Relaxed point defects in HgGeTeO6 (P312)

Each is one defect in a periodic cell, named by the atoms that it adds and removes. Nearby atoms may have rearranged, and its site needn't be the most stable one. Unless it was free, the lattice is the bulk crystal's, which may come from another functional.

One O vacancy (Ge8Hg8O47Te8, charge +2), loosely relaxed in r2SCAN+rVV10:
71
Lattice="0 0 -9.8842 -5.072 -8.7849 0 -10.1439 0 0" pbc="T T T"
O -6.028 -1.753 -8.553
O -8.208 -8.78 -8.486
O -11.04 -7.13 -8.505
O -5.993 -7.02 -8.514
O -8.547 -5.981 -8.491
O -10.794 -4.412 -8.469
O -8.519 -2.798 -8.491
O -11.062 -1.646 -8.504
O -8.211 -0.039 -8.501
O -13.653 -6.082 -8.43
O -3.476 -2.693 -8.444
Ge -7.623 -1.499 -7.46
Te -12.604 -7.375 -7.432
Te -7.605 -7.28 -7.442
Ge -10.132 -5.848 -7.419
Te -10.131 -2.947 -7.42
Ge -2.43 -1.398 -7.427
Ge -4.991 -6.084 -7.268
Te -4.989 -2.713 -7.295
O -4.528 -4.415 -6.621
O -6.874 -8.733 -6.404
O -9.18 -7.115 -6.377
O -11.7 -6.061 -6.358
O -6.617 -5.99 -6.374
O -9.506 -4.413 -6.352
O -6.643 -2.776 -6.382
O -1.588 -2.718 -6.362
O -9.153 -1.66 -6.383
O -6.864 -0.087 -6.428
O -14.175 -7.243 -6.266
O -4.009 -1.532 -6.264
Hg -12.638 -4.405 -4.913
Hg -7.656 -4.4 -4.876
Hg -10.159 -0.074 -4.861
Hg -10.174 -8.693 -4.845
O -11.123 -7.096 -3.534
O -6.033 -7.116 -3.519
O -8.603 -6.045 -3.532
O -3.524 -6.012 -3.52
O -10.776 -4.405 -3.542
O -5.714 -4.409 -3.532
O -3.498 -2.758 -3.528
O -8.577 -2.727 -3.533
O -6.065 -1.656 -3.527
O -1.006 -1.661 -3.54
O -8.25 -0.008 -3.538
O -3.182 -0.017 -3.535
Te -12.71 -7.317 -2.466
Te -7.628 -7.322 -2.469
Ge -10.171 -5.852 -2.468
Ge -5.097 -5.85 -2.459
Te -10.174 -2.926 -2.469
Te -5.097 -2.932 -2.464
Ge -7.632 -1.463 -2.471
Ge -2.567 -1.466 -2.47
O -9.221 -7.112 -1.408
O -4.158 -7.121 -1.403
O -11.739 -6.043 -1.404
O -6.674 -6.022 -1.396
O -9.579 -4.407 -1.403
O -4.491 -4.404 -1.362
O -6.7 -2.747 -1.399
O -1.627 -2.729 -1.411
O -9.201 -1.648 -1.413
O -4.135 -1.641 -1.41
O -7.001 -0.016 -1.413
O -1.932 -0.015 -1.408
Hg -10.139 -8.765 -0.062
Hg -7.687 -4.394 -0.091
Hg -5.078 -8.779 -0.045
Hg -12.664 -4.408 -0.026

One O vacancy (Ge8Hg8O47Te8, charge +1, atomic moments summing to 0.8 μB), loosely relaxed in r2SCAN+rVV10:
71
Lattice="0 0 -9.8842 -5.072 -8.7849 0 -10.1439 0 0" pbc="T T T"
O -3.378 -2.731 -8.567
O -6.032 -1.603 -8.564
O -8.185 -8.76 -8.516
O -11.046 -7.089 -8.494
O -8.522 -5.974 -8.462
O -10.749 -4.396 -8.474
O -8.505 -2.759 -8.501
O -11.046 -1.612 -8.5
O -8.214 0 -8.47
O -5.962 -7.01 -8.441
O -3.515 -6.051 -8.364
Te -5.032 -2.913 -7.52
Ge -2.491 -1.444 -7.469
Te -12.595 -7.351 -7.401
Te -7.594 -7.299 -7.419
Ge -10.117 -5.827 -7.403
Te -10.111 -2.915 -7.428
Ge -7.574 -1.472 -7.449
Ge -4.979 -6.056 -7.161
O -6.941 -8.783 -6.384
O -9.184 -7.12 -6.372
O -4.454 -4.458 -6.409
O -6.639 -2.76 -6.419
O -1.574 -2.712 -6.386
O -4.085 -1.667 -6.444
O -9.133 -1.639 -6.383
O -6.864 -0.052 -6.388
O -11.681 -6.039 -6.338
O -6.628 -6.024 -6.302
O -9.493 -4.387 -6.348
O -14.161 -7.262 -6.22
Hg -2.527 -4.369 -4.942
Hg -7.622 -4.334 -4.915
Hg -10.186 -0.094 -4.886
Hg -5.054 -0.032 -4.926
O -10.804 -4.406 -3.552
O -11.114 -7.132 -3.539
O -6.029 -7.123 -3.507
O -8.592 -6.026 -3.535
O -3.527 -6.012 -3.508
O -5.727 -4.414 -3.513
O -8.591 -2.725 -3.533
O -3.516 -2.743 -3.53
O -6.082 -1.661 -3.524
O -1.021 -1.662 -3.547
O -8.274 -0.014 -3.534
O -3.196 -0.012 -3.542
Te -12.708 -7.323 -2.478
Te -7.635 -7.316 -2.474
Ge -10.178 -5.86 -2.497
Te -10.188 -2.93 -2.475
Te -5.106 -2.931 -2.458
Ge -7.647 -1.461 -2.464
Ge -2.581 -1.463 -2.468
Ge -5.097 -5.853 -2.443
O -9.231 -7.115 -1.417
O -4.152 -7.122 -1.391
O -11.74 -6.042 -1.414
O -6.679 -6.029 -1.384
O -9.58 -4.414 -1.42
O -4.499 -4.401 -1.358
O -6.713 -2.748 -1.397
O -1.634 -2.729 -1.42
O -9.22 -1.649 -1.415
O -4.15 -1.631 -1.417
O -7.014 -0.015 -1.413
O -1.934 -0.013 -1.42
Hg -7.687 -4.386 -0.065
Hg -5.076 -8.756 -0.015
Hg -10.149 -8.746 -0.034
Hg -12.639 -4.438 -0.021

One Te vacancy (Ge8Hg8O48Te7, charge -6), loosely relaxed in r2SCAN+rVV10:
71
Lattice="0 0 -9.8842 -5.072 -8.7849 0 -10.1439 0 0" pbc="T T T"
Hg -7.611 -4.403 -9.765
Hg -15.019 -8.719 -9.668
Hg -10.301 -8.637 -9.668
Hg -12.726 -4.635 -9.646
O -11.075 -6.969 -8.676
O -3.674 -6.116 -8.67
O -8.107 -0.118 -8.703
O -6.049 -7.149 -8.46
O -8.571 -6.029 -8.464
O -10.775 -4.381 -8.463
O -5.734 -4.405 -8.455
O -8.535 -2.761 -8.464
O -3.484 -2.723 -8.478
O -6.005 -1.668 -8.484
O -0.975 -1.67 -8.478
O -3.145 -0.023 -8.48
Te -7.62 -7.294 -7.412
Ge -10.362 -5.983 -7.405
Ge -4.883 -5.973 -7.402
Te -10.108 -2.949 -7.412
Te -5.099 -2.946 -7.415
Ge -2.533 -1.468 -7.414
Ge -7.601 -1.219 -7.431
O -9.186 -7.148 -6.354
O -6.67 -6.018 -6.367
O -9.487 -4.406 -6.359
O -4.447 -4.373 -6.354
O -6.67 -2.742 -6.365
O -9.194 -1.653 -6.365
O -4.09 -1.667 -6.35
O -1.575 -2.709 -6.342
O -1.935 -0.016 -6.345
O -7.082 -0.089 -6.188
O -4.165 -6.949 -6.127
O -11.577 -6.096 -6.142
Hg -15.056 -8.642 -5.168
Hg -12.636 -4.594 -5.155
Hg -10.348 -8.736 -5.147
Hg -7.6 -4.382 -5.062
O -11.056 -7.147 -3.495
O -6.02 -7.125 -3.524
O -8.554 -6.024 -3.528
O -3.487 -6.007 -3.491
O -10.757 -4.397 -3.526
O -5.714 -4.406 -3.526
O -8.54 -2.752 -3.531
O -3.452 -2.769 -3.527
O -6.03 -1.667 -3.526
O -0.943 -1.608 -3.528
O -8.252 -0.023 -3.503
O -3.202 -0.018 -3.525
Te -12.672 -7.322 -2.474
Te -7.603 -7.337 -2.471
Ge -10.13 -5.852 -2.472
Ge -5.073 -5.856 -2.469
Te -10.154 -2.92 -2.471
Te -5.053 -2.926 -2.467
Ge -7.603 -1.475 -2.472
Ge -2.532 -1.467 -2.469
O -4.144 -7.153 -1.45
O -6.94 -0.024 -1.454
O -9.184 -7.121 -1.415
O -11.716 -6.01 -1.448
O -6.649 -6.026 -1.41
O -9.491 -4.402 -1.413
O -4.447 -4.402 -1.412
O -6.668 -2.755 -1.413
O -1.612 -2.769 -1.415
O -9.176 -1.657 -1.419
O -4.121 -1.611 -1.413
O -1.865 -0.018 -1.412

One Te vacancy (Ge8Hg8O48Te7, charge -5, atomic moments summing to 0.9 μB), loosely relaxed in r2SCAN+rVV10:
71
Lattice="0 0 -9.8842 -5.072 -8.7849 0 -10.1439 0 0" pbc="T T T"
Hg -7.612 -4.403 -9.783
Hg -15.031 -8.728 -9.696
Hg -10.312 -8.628 -9.672
Hg -12.715 -4.619 -9.673
O -3.664 -6.126 -8.652
O -8.122 -0.113 -8.677
O -11.098 -6.957 -8.643
O -6.054 -7.144 -8.467
O -8.585 -6.026 -8.457
O -10.777 -4.372 -8.467
O -5.717 -4.42 -8.464
O -8.534 -2.758 -8.461
O -3.479 -2.734 -8.477
O -6.009 -1.676 -8.493
O -0.975 -1.658 -8.477
O -3.161 -0.019 -8.475
Te -7.624 -7.296 -7.411
Ge -10.338 -5.952 -7.391
Ge -4.92 -5.958 -7.406
Te -10.118 -2.94 -7.411
Te -5.094 -2.946 -7.418
Ge -2.536 -1.466 -7.415
Ge -7.609 -1.265 -7.437
O -6.653 -6.024 -6.362
O -9.493 -4.408 -6.363
O -4.448 -4.381 -6.355
O -6.676 -2.743 -6.372
O -9.198 -1.654 -6.359
O -4.099 -1.662 -6.355
O -9.186 -7.139 -6.343
O -1.582 -2.709 -6.345
O -1.929 -0.013 -6.348
O -4.146 -6.976 -6.172
O -11.601 -6.086 -6.162
O -7.087 -0.099 -6.208
Hg -15.071 -8.657 -5.136
Hg -10.342 -8.734 -5.132
Hg -12.63 -4.57 -5.124
Hg -7.603 -4.385 -5.041
O -11.057 -7.143 -3.501
O -6.015 -7.127 -3.526
O -8.552 -6.026 -3.526
O -3.491 -6.018 -3.504
O -10.753 -4.4 -3.525
O -5.708 -4.404 -3.525
O -8.536 -2.751 -3.53
O -3.446 -2.77 -3.529
O -6.025 -1.661 -3.529
O -0.939 -1.609 -3.528
O -8.246 -0.023 -3.51
O -3.196 -0.019 -3.526
Te -12.672 -7.323 -2.476
Te -7.601 -7.34 -2.469
Ge -10.127 -5.852 -2.47
Ge -5.071 -5.856 -2.47
Te -10.15 -2.92 -2.47
Te -5.045 -2.923 -2.467
Ge -7.597 -1.476 -2.473
Ge -2.528 -1.467 -2.468
O -9.186 -7.124 -1.412
O -4.138 -7.148 -1.443
O -11.715 -6.014 -1.444
O -6.645 -6.028 -1.413
O -9.49 -4.403 -1.411
O -4.437 -4.406 -1.411
O -6.662 -2.754 -1.416
O -1.606 -2.767 -1.414
O -9.169 -1.656 -1.419
O -4.116 -1.611 -1.412
O -6.944 -0.022 -1.449
O -1.86 -0.018 -1.41

One Ge vacancy (Ge7Hg8O48Te8, charge -4), relaxed in r2SCAN+rVV10:
71
Lattice="0 0 -9.8842 -5.072 -8.7849 0 -10.1439 0 0" pbc="T T T"
Hg -5.09 -8.709 -9.769
Hg -2.594 -4.452 -9.765
Hg -7.53 -4.412 -9.769
Hg -5.073 -0.002 -9.744
O -6.095 -7.149 -8.634
O -13.583 -6.1 -8.625
O -5.689 -4.33 -8.613
O -8.593 -6.02 -8.476
O -10.749 -4.407 -8.48
O -8.562 -2.711 -8.481
O -3.456 -2.728 -8.472
O -0.981 -1.668 -8.484
O -8.243 -0.039 -8.471
O -8.254 -8.777 -8.443
O -11.093 -7.15 -8.441
O -6.015 -1.648 -8.443
Te -12.81 -7.247 -7.414
Te -7.473 -7.24 -7.42
Ge -10.144 -5.903 -7.412
Te -5.071 -3.084 -7.41
Te -10.145 -2.928 -7.414
Ge -7.566 -1.444 -7.413
Ge -2.578 -1.438 -7.415
O -12.035 -8.782 -6.385
O -9.188 -7.143 -6.384
O -11.699 -6.022 -6.354
O -4.131 -1.641 -6.386
O -1.897 -0.032 -6.36
O -9.545 -4.407 -6.345
O -6.687 -2.728 -6.35
O -1.582 -2.705 -6.345
O -9.163 -1.668 -6.346
O -14.194 -7.156 -6.206
O -6.702 -6.082 -6.218
O -4.454 -4.325 -6.203
Hg -10.14 -8.781 -5.084
Hg -5.05 -8.709 -5.059
Hg -7.553 -4.448 -5.059
Hg -2.607 -4.409 -5.056
O -11.075 -7.139 -3.533
O -6.01 -7.141 -3.513
O -8.584 -6.033 -3.523
O -3.487 -6.023 -3.511
O -10.8 -4.4 -3.527
O -5.718 -4.397 -3.511
O -8.538 -2.755 -3.527
O -3.47 -2.722 -3.522
O -6.028 -1.627 -3.534
O -0.949 -1.619 -3.528
O -8.233 -0.02 -3.521
O -3.184 -0.01 -3.534
Te -12.672 -7.322 -2.471
Te -7.614 -7.321 -2.472
Ge -10.143 -5.853 -2.471
Ge -5.071 -5.854 -2.474
Te -10.144 -2.924 -2.471
Te -5.071 -2.917 -2.472
Ge -7.607 -1.461 -2.471
Ge -2.535 -1.46 -2.471
O -9.21 -7.138 -1.411
O -4.134 -7.142 -1.434
O -11.704 -6.032 -1.421
O -6.656 -6.02 -1.436
O -9.488 -4.4 -1.415
O -4.425 -4.398 -1.434
O -1.606 -2.755 -1.415
O -6.672 -2.723 -1.42
O -9.194 -1.619 -1.414
O -4.116 -1.625 -1.411
O -6.959 -0.011 -1.409
O -1.909 -0.02 -1.422

One Ge vacancy (Ge7Hg8O48Te8, charge -3, atomic moments summing to 0.9 μB), loosely relaxed in r2SCAN+rVV10:
71
Lattice="0 0 -9.8842 -5.072 -8.7849 0 -10.1439 0 0" pbc="T T T"
Hg -5.091 -8.725 -9.794
Hg -7.541 -4.404 -9.792
Hg -2.578 -4.436 -9.794
Hg -5.076 -0.006 -9.769
O -6.076 -7.153 -8.619
O -13.591 -6.083 -8.605
O -5.692 -4.338 -8.588
O -8.256 -8.783 -8.45
O -11.1 -7.144 -8.45
O -8.588 -6.021 -8.483
O -10.756 -4.409 -8.478
O -8.555 -2.719 -8.479
O -3.453 -2.738 -8.465
O -0.977 -1.666 -8.484
O -8.245 -0.035 -8.469
O -6.015 -1.659 -8.448
Te -12.792 -7.258 -7.412
Te -7.488 -7.257 -7.435
Ge -10.142 -5.896 -7.415
Te -5.062 -3.062 -7.395
Te -10.143 -2.928 -7.414
Ge -7.571 -1.448 -7.412
Ge -2.569 -1.443 -7.415
O -12.043 -8.78 -6.374
O -9.179 -7.138 -6.38
O -11.703 -6.021 -6.357
O -4.127 -1.634 -6.378
O -1.889 -0.028 -6.367
O -9.532 -4.409 -6.348
O -6.683 -2.73 -6.345
O -1.581 -2.71 -6.344
O -9.165 -1.662 -6.348
O -14.212 -7.155 -6.225
O -6.698 -6.075 -6.242
O -4.443 -4.338 -6.214
Hg -10.139 -8.777 -5.058
Hg -5.055 -8.729 -5.032
Hg -7.565 -4.441 -5.035
Hg -2.595 -4.4 -5.032
O -11.078 -7.137 -3.531
O -6.01 -7.137 -3.517
O -8.582 -6.031 -3.527
O -3.49 -6.023 -3.516
O -10.8 -4.4 -3.528
O -5.72 -4.398 -3.515
O -8.54 -2.753 -3.528
O -3.473 -2.723 -3.524
O -6.031 -1.627 -3.531
O -0.953 -1.622 -3.529
O -8.237 -0.018 -3.524
O -3.181 -0.009 -3.533
Te -12.677 -7.32 -2.471
Te -7.613 -7.319 -2.472
Ge -10.145 -5.851 -2.471
Ge -5.072 -5.854 -2.474
Te -10.144 -2.924 -2.471
Te -5.073 -2.919 -2.472
Ge -7.61 -1.462 -2.471
Ge -2.537 -1.46 -2.471
O -9.211 -7.137 -1.413
O -4.136 -7.139 -1.429
O -11.709 -6.031 -1.419
O -6.656 -6.018 -1.432
O -9.491 -4.401 -1.415
O -4.428 -4.4 -1.429
O -1.605 -2.751 -1.415
O -6.673 -2.726 -1.417
O -9.194 -1.62 -1.414
O -4.116 -1.628 -1.411
O -6.964 -0.011 -1.411
O -1.91 -0.018 -1.42

One interstitial O atom (Ge8Hg8O49Te8, charge -2), loosely relaxed in r2SCAN+rVV10:
73
Lattice="0 0 -9.8842 -5.072 -8.7849 0 -10.1439 0 0" pbc="T T T"
Hg -12.625 -4.528 -9.805
Hg -7.579 -4.309 -9.832
Hg -10.236 -8.739 -9.741
O -6.045 -2.08 -8.788
O -11.164 -6.67 -8.698
O -8.482 -6.001 -8.51
O -5.614 -4.552 -8.475
O -10.65 -4.249 -8.492
O -3.349 -2.789 -8.512
O -3.088 -0.013 -8.493
O -5.958 -7.192 -8.437
O -13.59 -6.1 -8.431
O -8.466 -2.654 -8.437
O -11.033 -1.557 -8.43
O -8.3 -0.004 -8.393
O -5.955 -0.014 -7.623
Ge -10.089 -5.77 -7.496
Te -5 -2.994 -7.524
Te -12.505 -7.39 -7.373
Te -7.573 -7.32 -7.416
Ge -4.985 -5.923 -7.39
Te -10.043 -2.841 -7.38
Ge -2.484 -1.464 -7.421
Ge -7.411 -1.363 -7.42
O -9.172 -7.071 -6.407
O -9.433 -4.383 -6.367
O -4.393 -4.4 -6.359
O -11.678 -2.718 -6.352
O -6.539 -2.669 -6.385
O -4.057 -1.691 -6.43
O -14.195 -7.051 -6.306
O -11.591 -6.035 -6.335
O -6.602 -6.046 -6.348
O -9.092 -1.669 -6.276
O -1.915 -0.009 -6.314
O -12.48 -8.738 -5.893
Hg -5.217 -0.023 -5.14
Hg -15.138 -8.741 -5.045
Hg -12.69 -4.421 -4.992
Hg -7.594 -4.35 -4.99
O -8.63 -6.045 -3.555
O -10.838 -4.422 -3.56
O -5.765 -4.407 -3.558
O -3.536 -2.746 -3.558
O -3.258 -0.024 -3.563
O -11.154 -7.164 -3.532
O -6.062 -7.146 -3.535
O -3.569 -6.053 -3.527
O -8.618 -2.743 -3.526
O -6.112 -1.636 -3.529
O -1.015 -1.642 -3.53
O -8.402 -0.032 -3.42
Te -12.744 -7.332 -2.464
Te -7.676 -7.342 -2.499
Ge -10.197 -5.882 -2.5
Ge -5.145 -5.857 -2.473
Te -10.218 -2.947 -2.474
Te -5.126 -2.921 -2.487
Ge -7.68 -1.479 -2.456
Ge -2.604 -1.469 -2.495
O -11.782 -6.014 -1.459
O -6.75 -2.784 -1.459
O -9.275 -7.165 -1.434
O -4.184 -7.097 -1.38
O -6.723 -6.038 -1.429
O -9.571 -4.435 -1.44
O -4.504 -4.402 -1.435
O -1.678 -2.77 -1.425
O -9.242 -1.694 -1.377
O -4.18 -1.623 -1.435
O -7.039 -0.023 -1.393
O -1.957 -0.027 -1.44
Hg -15.204 -8.775 -0.012

One interstitial O atom (Ge8Hg8O49Te8, charge -1, atomic moments summing to 0.9 μB), loosely relaxed in r2SCAN+rVV10:
73
Lattice="0 0 -9.8842 -5.072 -8.7849 0 -10.1439 0 0" pbc="T T T"
Hg -12.698 -4.514 -9.853
Hg -10.182 -8.696 -9.801
O -5.979 -1.834 -8.746
O -6.061 -7.102 -8.558
O -8.61 -6.045 -8.559
O -5.59 -4.427 -8.607
O -8.507 -2.737 -8.565
O -11.166 -6.989 -8.517
O -13.611 -6.108 -8.458
O -10.743 -4.33 -8.509
O -3.347 -2.735 -8.542
O -11.025 -1.567 -8.48
O -3.154 -0.01 -8.502
O -8.245 -0.015 -8.371
Ge -7.476 -1.518 -7.557
Te -7.627 -7.288 -7.455
Ge -5.072 -5.851 -7.512
Ge -10.162 -5.816 -7.472
Te -4.971 -2.944 -7.535
Te -10.068 -2.888 -7.445
Ge -2.467 -1.435 -7.44
Te -12.664 -7.355 -7.247
O -6.257 -0.188 -6.958
O -6.697 -5.929 -6.475
O -6.584 -2.794 -6.496
O -6.957 -8.747 -6.381
O -9.212 -7.09 -6.403
O -4.289 -7.059 -6.4
O -11.695 -5.924 -6.362
O -9.457 -4.391 -6.413
O -4.393 -4.4 -6.443
O -11.646 -2.672 -6.366
O -9.021 -1.682 -6.386
O -4.032 -1.681 -6.423
O -12.653 -8.294 -5.544
Hg -7.602 -4.352 -4.976
Hg -2.562 -4.364 -4.973
Hg -10.057 -0.021 -5.016
Hg -5.099 -0.027 -4.977
O -6.013 -7.142 -3.566
O -8.594 -6.052 -3.563
O -5.704 -4.407 -3.582
O -3.502 -2.726 -3.583
O -3.187 -0.027 -3.573
O -11.095 -7.194 -3.486
O -13.643 -6.083 -3.534
O -10.806 -4.436 -3.546
O -8.574 -2.761 -3.509
O -0.967 -1.653 -3.538
O -6.101 -1.645 -3.528
O -8.417 -0.064 -3.323
Te -7.614 -7.336 -2.514
Ge -10.155 -5.888 -2.487
Ge -5.08 -5.862 -2.51
Te -10.183 -2.959 -2.467
Te -5.088 -2.925 -2.5
Ge -2.554 -1.472 -2.493
Te -12.7 -7.355 -2.431
Ge -7.648 -1.505 -2.404
O -6.657 -6.033 -1.465
O -4.433 -4.407 -1.472
O -4.138 -1.625 -1.458
O -1.904 -0.023 -1.452
O -9.198 -7.152 -1.432
O -4.143 -7.08 -1.366
O -11.721 -6.055 -1.409
O -9.542 -4.447 -1.427
O -6.687 -2.799 -1.433
O -1.65 -2.775 -1.437
O -9.211 -1.73 -1.343
O -6.99 -0.044 -1.35
Hg -15.17 -8.746 -0.012
Hg -7.598 -4.437 -0.016

One interstitial Hg atom (Ge8Hg9O48Te8, charge +2), loosely relaxed in r2SCAN+rVV10:
73
Lattice="0 0 -9.8842 -5.072 -8.7849 0 -10.1439 0 0" pbc="T T T"
Hg -5.068 -0.223 -9.882
O -6.026 -7.107 -8.483
O -5.636 -4.419 -8.486
O -3.499 -2.676 -8.484
O -6.079 -1.702 -8.484
O -0.978 -1.671 -8.479
O -8.214 -0.02 -8.478
O -8.278 -8.739 -8.441
O -13.569 -6.041 -8.441
O -8.583 -2.808 -8.439
O -10.968 -7.206 -8.237
O -8.576 -5.908 -8.243
O -10.897 -4.475 -8.235
Ge -5.046 -5.873 -7.417
Te -5.071 -2.933 -7.393
Ge -7.631 -1.487 -7.413
Ge -2.537 -1.438 -7.413
Te -12.682 -7.362 -7.344
Te -7.578 -7.309 -7.347
Te -10.172 -2.914 -7.344
Ge -10.143 -5.862 -7.014
O -4.15 -7.151 -6.351
O -4.433 -4.412 -6.359
O -6.669 -2.746 -6.355
O -4.11 -1.641 -6.358
O -1.878 -0.023 -6.353
O -6.59 -6.034 -6.325
O -1.625 -2.692 -6.317
O -9.185 -1.624 -6.349
O -7.002 -0.069 -6.319
O -9.121 -7.144 -6.174
O -11.766 -6.105 -6.177
O -9.542 -4.337 -6.176
Hg -7.526 -4.347 -4.943
Hg -2.612 -4.348 -4.942
Hg -5.069 -0.093 -4.943
Hg -10.142 -0.002 -4.942
O -11.16 -7.136 -3.707
O -8.517 -6.096 -3.708
O -10.738 -4.326 -3.704
O -3.554 -6.032 -3.569
O -8.509 -2.689 -3.558
O -3.14 -0.061 -3.563
O -5.993 -7.144 -3.534
O -5.707 -4.402 -3.528
O -3.466 -2.74 -3.528
O -6.027 -1.634 -3.529
O -0.95 -1.616 -3.531
O -8.258 -0.02 -3.534
Ge -10.138 -5.853 -2.868
Te -7.604 -7.353 -2.538
Te -12.708 -7.304 -2.541
Ge -5.096 -5.867 -2.473
Te -10.107 -2.906 -2.534
Te -5.066 -2.925 -2.493
Ge -2.506 -1.477 -2.47
Ge -7.598 -1.431 -2.468
O -11.722 -5.892 -1.65
O -9.316 -7.193 -1.645
O -9.393 -4.471 -1.637
O -12.003 -8.73 -1.443
O -4.115 -7.103 -1.408
O -6.715 -6.031 -1.445
O -4.503 -4.416 -1.403
O -11.696 -2.796 -1.442
O -6.634 -2.667 -1.398
O -9.158 -1.661 -1.401
O -4.06 -1.695 -1.401
O -1.928 -0.012 -1.403
Hg -10.164 -5.864 0
Hg -7.421 -4.285 -0.005
Hg -2.727 -4.282 -0.001
Hg 0.001 0 0.001

One interstitial Te atom (Ge8Hg8O48Te9, charge +6), loosely relaxed in r2SCAN+rVV10:
73
Lattice="0 0 -9.8842 -5.072 -8.7849 0 -10.1439 0 0" pbc="T T T"
Hg -5.08 -0.43 -9.878
O -10.937 -7.094 -8.595
O -8.681 -5.933 -8.581
O -10.813 -4.563 -8.575
O -6.02 -7.106 -8.526
O -13.608 -6.026 -8.48
O -8.55 -2.785 -8.472
O -0.991 -1.673 -8.521
O -8.205 -0.033 -8.527
O -3.207 -0.001 -8.475
O -5.61 -4.401 -8.447
O -3.534 -2.672 -8.445
O -6.073 -1.744 -8.446
Te -12.767 -7.355 -7.422
Te -7.542 -7.393 -7.421
Ge -5.079 -5.86 -7.416
Te -10.123 -2.845 -7.416
Ge -7.597 -1.469 -7.41
Ge -2.541 -1.483 -7.411
Te -5.071 -2.939 -7.308
Ge -10.143 -5.859 -7.05
O -11.969 -8.766 -6.433
O -4.18 -7.151 -6.369
O -6.717 -5.996 -6.436
O -11.744 -2.829 -6.427
O -9.165 -1.598 -6.364
O -1.872 -0.059 -6.364
O -9.138 -7.155 -6.335
O -11.767 -6.091 -6.339
O -4.465 -4.447 -6.301
O -9.529 -4.342 -6.328
O -6.681 -2.71 -6.299
O -4.072 -1.66 -6.299
Hg -7.516 -4.346 -4.94
Hg -2.621 -4.342 -4.941
Hg -5.066 -0.102 -4.944
Hg -0.002 0.001 -4.942
O -11.15 -7.144 -3.556
O -8.518 -6.078 -3.552
O -5.672 -4.426 -3.584
O -3.456 -2.692 -3.58
O -6.068 -1.642 -3.584
O -5.96 -7.133 -3.52
O -13.568 -5.983 -3.457
O -10.755 -4.332 -3.546
O -8.54 -2.817 -3.451
O -0.973 -1.587 -3.515
O -8.273 -0.046 -3.519
O -8.315 -8.753 -3.448
Ge -10.142 -5.855 -2.834
Te -5.066 -2.92 -2.574
Te -12.743 -7.379 -2.468
Te -7.516 -7.341 -2.464
Ge -5.061 -5.842 -2.474
Te -10.16 -2.833 -2.463
Ge -7.6 -1.469 -2.473
Ge -2.54 -1.454 -2.465
O -12.009 -8.771 -1.411
O -4.12 -7.089 -1.363
O -6.677 -6.006 -1.41
O -4.53 -4.387 -1.439
O -11.732 -2.77 -1.404
O -6.602 -2.654 -1.437
O -9.149 -1.662 -1.357
O -4.069 -1.724 -1.435
O -1.93 -0.016 -1.357
O -9.347 -7.083 -1.309
O -11.6 -5.923 -1.308
O -9.47 -4.549 -1.292
Te -10.14 -5.858 -0.001
Hg -7.236 -4.172 -0.004
Hg -2.901 -4.183 -0.001
Hg -10.14 -0.001 0

One interstitial Te atom (Ge8Hg8O48Te9, charge +4), relaxed in r2SCAN+rVV10:
73
Lattice="0 0 -9.8842 -5.072 -8.7849 0 -10.1439 0 0" pbc="T T T"
Hg -5.077 -8.784 -9.883
Hg -5.067 -0.345 -9.878
O -6.024 -7.107 -8.491
O -5.622 -4.41 -8.462
O -8.558 -2.804 -8.453
O -3.519 -2.668 -8.469
O -6.076 -1.723 -8.468
O -0.979 -1.67 -8.5
O -8.212 -0.019 -8.494
O -8.281 -8.76 -8.447
O -10.988 -7.125 -8.38
O -13.586 -6.024 -8.448
O -8.626 -5.966 -8.359
O -10.814 -4.494 -8.393
Te -12.717 -7.351 -7.376
Te -7.561 -7.35 -7.367
Ge -5.061 -5.868 -7.409
Te -10.146 -2.888 -7.384
Ge -7.617 -1.474 -7.414
Ge -2.533 -1.46 -7.413
Te -5.07 -2.933 -7.349
Ge -10.135 -5.869 -6.984
O -6.644 -6.017 -6.362
O -1.614 -2.765 -6.379
O -9.175 -1.617 -6.36
O -6.952 -0.026 -6.37
O -1.87 -0.045 -6.352
O -4.158 -7.144 -6.348
O -4.453 -4.425 -6.327
O -6.67 -2.718 -6.328
O -4.086 -1.653 -6.33
O -9.129 -7.163 -6.22
O -11.767 -6.09 -6.235
O -9.53 -4.338 -6.236
Hg -7.509 -4.331 -4.946
Hg -2.632 -4.339 -4.944
Hg -5.075 -0.115 -4.941
Hg -10.134 -0.003 -4.942
O -8.508 -6.082 -3.66
O -10.76 -4.328 -3.653
O -11.155 -7.142 -3.641
O -5.688 -4.419 -3.557
O -3.469 -2.715 -3.559
O -6.056 -1.645 -3.559
O -5.975 -7.14 -3.53
O -3.487 -6.002 -3.503
O -8.528 -2.745 -3.517
O -0.968 -1.605 -3.536
O -8.261 -0.025 -3.524
O -3.192 -0.02 -3.519
Ge -10.132 -5.849 -2.903
Te -12.717 -7.337 -2.496
Te -7.566 -7.347 -2.513
Ge -5.079 -5.86 -2.471
Te -10.139 -2.875 -2.511
Te -5.071 -2.925 -2.538
Ge -2.526 -1.466 -2.476
Ge -7.606 -1.448 -2.471
O -9.293 -7.119 -1.515
O -11.665 -5.953 -1.481
O -9.472 -4.491 -1.514
O -11.998 -8.755 -1.428
O -4.12 -7.101 -1.384
O -6.703 -6.016 -1.436
O -4.529 -4.402 -1.417
O -11.722 -2.789 -1.438
O -6.622 -2.659 -1.42
O -9.163 -1.662 -1.389
O -4.067 -1.713 -1.423
O -1.932 -0.014 -1.391
Te -10.138 -5.86 -0.001
Hg -7.307 -4.221 -0.006
Hg -2.836 -4.223 -0.003
